Relaxed structures: P63/mmc Mg(10-10) on I41md NbAs(001)

8 cells of Mg(10-10) on 11 of NbAs(001), with [1-21-6] along [3-10]; the film is strained by +1.2% and −1.5% in the plane and +0.3% along its normal. The learned potential PET-MAD placed the film on the substrate, for up to three pairs of terminations. DFT then relaxed up to 6 Å on each side of the interface, with the rest of the substrate held and the rest of the film rigid, and the same atoms of each slab alone.

The interface (As44Mg80Nb44), relaxed in r2SCAN+rVV10:
168
Lattice="3.4535 10.3606 0 -10.3606 6.9071 0 0 0 38.4" pbc="T T F"
As -1.729 1.72 7.496
As -5.183 5.173 7.496
As -1.729 5.174 7.496
As 1.724 5.174 7.496
As -8.636 8.627 7.496
As -5.183 8.627 7.496
As -1.729 8.627 7.496
As 1.724 8.627 7.496
As -5.183 12.081 7.496
As -1.729 12.081 7.496
As -5.183 15.534 7.496
Nb -3.453 3.447 8.42
Nb 0 3.447 8.42
Nb -6.907 6.901 8.42
Nb -3.453 6.901 8.42
Nb 0 6.901 8.42
Nb -6.907 10.354 8.42
Nb -3.453 10.354 8.42
Nb 0 10.354 8.42
Nb -6.907 13.808 8.42
Nb -3.453 13.808 8.42
Nb -6.907 17.261 8.42
As 0.001 1.72 10.419
As -6.906 5.173 10.419
As -3.453 5.173 10.419
As 0.001 5.173 10.419
As -6.906 8.627 10.419
As -3.453 8.627 10.419
As 0.001 8.627 10.419
As -6.906 12.081 10.419
As -3.453 12.081 10.419
As 0.001 12.081 10.419
As -6.906 15.534 10.419
Nb -1.725 3.448 11.392
Nb -8.633 6.902 11.392
Nb -5.179 6.902 11.392
Nb -1.725 6.902 11.392
Nb 1.728 6.902 11.392
Nb -8.633 10.356 11.392
Nb -5.179 10.355 11.392
Nb -1.725 10.355 11.392
Nb 1.728 10.355 11.392
Nb -5.179 13.809 11.392
Nb -1.725 13.809 11.392
As -3.452 3.453 13.345
As 0.001 3.453 13.338
As -6.906 6.895 13.344
As -3.453 6.91 13.346
As -0.001 6.915 13.341
As -6.905 10.358 13.343
As 0 10.353 13.345
As -6.902 13.806 13.343
As -3.452 13.802 13.347
As -6.905 17.254 13.34
As -3.452 10.357 13.352
Nb -1.723 1.718 14.302
Nb -5.181 5.176 14.313
Nb -1.719 5.192 14.302
Nb 1.722 5.188 14.301
Nb -8.636 8.621 14.297
Nb -5.184 8.629 14.316
Nb -1.727 8.632 14.327
Nb 1.733 8.624 14.308
Nb -5.183 12.084 14.325
Nb -1.72 12.079 14.32
Nb -5.179 15.524 14.317
As -8.642 10.361 16.238
As -1.697 3.487 16.252
As -8.655 6.874 16.278
As -5.165 6.897 16.281
As -1.719 6.903 16.299
As 1.72 6.915 16.289
As -5.18 10.345 16.291
As 1.733 10.33 16.272
As -1.704 10.361 16.311
As -5.166 13.813 16.311
As -1.773 13.816 16.274
Nb -0.001 1.729 17.127
Nb -6.955 8.627 17.106
Nb -6.919 12.07 17.142
Nb 0.061 12.121 17.067
Nb -3.452 5.151 17.217
Nb 0.03 5.157 17.172
Nb -3.435 8.65 17.202
Nb -6.921 15.535 17.21
Nb -6.919 5.201 17.258
Nb 0.014 8.632 17.272
Nb -3.475 12.048 17.255
Mg -1.65 13.658 18.945
Mg -1.623 6.63 19.021
Mg -5.239 7.14 18.973
Mg -1.634 3.3 19.143
Mg 1.862 6.698 19.128
Mg -5.615 10.24 19.137
Mg -8.73 10.319 19.052
Mg 1.858 10.486 19.062
Mg -1.273 10.741 19.138
Mg -5.403 13.888 19.104
Mg -8.731 7.106 19.156
Mg -3.142 8.863 20.161
Mg -3.652 11.938 20.28
Mg -6.749 5.216 20.398
Mg -0.009 8.52 20.414
Mg -3.647 5.162 20.469
Mg 0.207 4.989 21.442
Mg -7.076 15.806 21.45
Mg -7.501 9.863 21.889
Mg 0.791 10.963 21.988
Mg -1.609 12.842 22.045
Mg -5.104 7.974 22.051
Mg 0.089 1.788 22.229
Mg -2.113 6.837 22.218
Mg -4.63 13.973 22.28
Mg -7.355 12.854 22.7
Mg -7.891 6.84 22.824
Mg -1.947 9.791 22.785
Mg -2.342 3.626 22.853
Mg -4.756 11.003 22.875
Mg -5.143 5.223 23.066
Mg 0.654 7.808 23.084
Mg -0.991 5.645 24.754
Mg -3.582 7.372 24.754
Mg -6.172 9.099 24.754
Mg 2.03 9.962 24.754
Mg -8.762 10.825 24.754
Mg -0.56 11.689 24.754
Mg -3.15 13.416 24.754
Mg -5.74 15.142 24.754
Mg -1.207 2.623 25.664
Mg -3.797 4.35 25.664
Mg -6.387 6.077 25.664
Mg 1.815 6.94 25.664
Mg -8.978 7.804 25.664
Mg -0.776 8.667 25.664
Mg -3.366 10.394 25.664
Mg -5.956 12.121 25.664
Mg 0.304 4.784 27.513
Mg -2.286 6.511 27.513
Mg -4.876 8.237 27.513
Mg -7.466 9.964 27.513
Mg 0.736 10.827 27.513
Mg -1.854 12.554 27.513
Mg -4.444 14.281 27.513
Mg -7.035 16.008 27.513
Mg 0.087 1.76 28.379
Mg -2.503 3.487 28.379
Mg -5.093 5.213 28.379
Mg -7.683 6.94 28.379
Mg 0.519 7.804 28.379
Mg -2.071 9.53 28.379
Mg -4.661 11.257 28.379
Mg -7.251 12.984 28.379
Mg -0.992 5.646 30.3
Mg -3.582 7.372 30.3
Mg -6.172 9.099 30.3
Mg 2.03 9.963 30.3
Mg -8.762 10.826 30.3
Mg -0.56 11.689 30.3
Mg -3.15 13.416 30.3
Mg -5.74 15.143 30.3
Mg -1.208 2.624 31.075
Mg -3.798 4.351 31.075
Mg -6.388 6.078 31.075
Mg 1.814 6.941 31.075
Mg -8.978 7.804 31.075
Mg -0.776 8.668 31.075
Mg -3.366 10.395 31.075
Mg -5.956 12.121 31.075

The strained slab of P63/mmc Mg(10-10) alone (Mg80), relaxed in r2SCAN+rVV10:
80
Lattice="3.4535 10.3606 0 -10.3606 6.9071 0 0 0 25.6" pbc="T T F"
Mg -0.988 5.653 6.935
Mg -3.579 7.38 6.935
Mg -6.169 9.106 6.935
Mg 2.034 9.97 6.935
Mg -8.759 10.833 6.935
Mg -0.557 11.696 6.935
Mg -3.147 13.423 6.935
Mg -5.737 15.15 6.935
Mg -1.204 2.63 7.709
Mg -3.795 4.357 7.709
Mg -6.385 6.083 7.709
Mg 1.817 6.947 7.709
Mg -8.975 7.81 7.709
Mg -0.773 8.674 7.709
Mg -3.363 10.4 7.709
Mg -5.953 12.127 7.709
Mg 0.305 4.786 9.63
Mg -2.285 6.513 9.63
Mg -4.875 8.24 9.63
Mg -7.465 9.966 9.63
Mg 0.737 10.83 9.63
Mg -1.853 12.557 9.63
Mg -4.444 14.283 9.63
Mg -7.034 16.01 9.63
Mg 0.089 1.765 10.496
Mg -2.501 3.492 10.496
Mg -5.091 5.219 10.496
Mg -7.681 6.945 10.496
Mg 0.521 7.809 10.496
Mg -2.069 9.536 10.496
Mg -4.659 11.262 10.496
Mg -7.249 12.989 10.496
Mg -0.991 5.65 12.344
Mg -3.581 7.377 12.344
Mg -6.171 9.104 12.344
Mg 2.031 9.967 12.344
Mg -8.761 10.83 12.344
Mg -0.559 11.694 12.344
Mg -3.149 13.421 12.344
Mg -5.739 15.147 12.344
Mg -1.206 2.628 13.254
Mg -3.796 4.355 13.254
Mg -6.387 6.082 13.254
Mg 1.816 6.945 13.254
Mg -8.977 7.809 13.254
Mg -0.775 8.672 13.254
Mg -3.365 10.399 13.254
Mg -5.955 12.125 13.254
Mg 0.305 4.789 15.103
Mg -2.285 6.515 15.103
Mg -4.875 8.242 15.103
Mg -7.465 9.969 15.103
Mg 0.737 10.832 15.103
Mg -1.853 12.559 15.103
Mg -4.444 14.286 15.103
Mg -7.034 16.013 15.103
Mg 0.088 1.765 15.969
Mg -2.502 3.491 15.969
Mg -5.092 5.218 15.969
Mg -7.682 6.945 15.969
Mg 0.52 7.808 15.969
Mg -2.07 9.535 15.969
Mg -4.66 11.262 15.969
Mg -7.25 12.989 15.969
Mg -0.991 5.651 17.89
Mg -3.581 7.377 17.89
Mg -6.171 9.104 17.89
Mg 2.031 9.967 17.89
Mg -8.761 10.831 17.89
Mg -0.559 11.694 17.89
Mg -3.149 13.421 17.89
Mg -5.74 15.148 17.89
Mg -1.207 2.629 18.665
Mg -3.797 4.356 18.665
Mg -6.387 6.083 18.665
Mg 1.815 6.946 18.665
Mg -8.977 7.809 18.665
Mg -0.775 8.673 18.665
Mg -3.365 10.4 18.665
Mg -5.955 12.126 18.665
